Relaxed crystal structures

Ba2InRuO6 (Fm-3m), relaxed in r2SCAN:
{"group": "Fm-3m", "cell": {"a": 8.216}, "sites": [["Ba", "8c", 0.25, 0.25, 0.25], ["In", "4a", 0, 0, 0], ["Ru", "4b", 0.5, 0.5, 0.5], ["O", "24e", 0.2614, 0, 0]]}

Ba2RuO3(BO3) (R3m), relaxed in r2SCAN:
{"group": "R3m", "cell": {"a": 5.54, "c": 15.624}, "sites": [["Ru", "3a", 0, 0, 0], ["Ba", "3a", 0, 0, 0.7509], ["Ba", "3a", 0, 0, 0.2318], ["B", "3a", 0, 0, 0.4258], ["O", "9b", 0.188, 0.376, 0.0895], ["O", "9b", 0.3226, 0.1613, 0.9402]]}

Ba2RuO3(BO3) (P63mc), relaxed in r2SCAN:
{"group": "P6_3mc", "cell": {"a": 5.532, "c": 10.311}, "sites": [["Ru", "2b", "1/3", "2/3", 0.25], ["Ba", "2a", 0, 0, 0.3884], ["Ba", "2b", "2/3", "1/3", 0.1022], ["B", "2b", "2/3", "1/3", 0.3917], ["O", "6c", 0.5213, 0.4787, 0.3873], ["O", "6c", 0.169, 0.831, 0.1635]]}

Ba2RuO3(BO3) (R-3m), relaxed in r2SCAN:
{"group": "R-3m", "cell": {"a": 5.519, "c": 30.782}, "sites": [["Ru", "6c", 0, 0, 0.077], ["Ba", "6c", "2/3", "1/3", 0.125], ["Ba", "6c", "1/3", "2/3", 0.026], ["B", "6c", "1/3", "2/3", 0.121], ["O", "18h", 0.1877, 0.3754, 0.1203], ["O", "18h", 0.3276, 0.1638, 0.0469]]}

Ba2RuO3(BO3) (P-421m), relaxed in r2SCAN:
{"group": "P-42_1m", "cell": {"a": 5.578, "c": 8.439}, "sites": [["Ba", "4d", 0, 0, 0.2788], ["Ru", "2c", 0, 0.5, 0.9982], ["B", "2c", 0, 0.5, 0.4271], ["O", "2c", 0, 0.5, 0.7851], ["O", "2c", 0, 0.5, 0.2523], ["O", "4e", 0.251, 0.751, -0.0026], ["O", "4e", 0.1568, 0.6568, 0.491]]}

Ba2RuO3(BO3) (P4bm), relaxed in r2SCAN:
{"group": "P4bm", "cell": {"a": 5.557, "c": 8.591}, "sites": [["Ba", "2a", 0, 0, 0.266], ["Ba", "2a", 0, 0, 0.6985], ["Ru", "2b", 0, 0.5, 1.0086], ["B", "2b", 0, 0.5, 0.426], ["O", "2b", 0, 0.5, 0.7979], ["O", "2b", 0, 0.5, 0.2568], ["O", "4c", 0.2507, 0.7507, 0.0228], ["O", "4c", 0.1567, 0.6567, 0.4915]]}
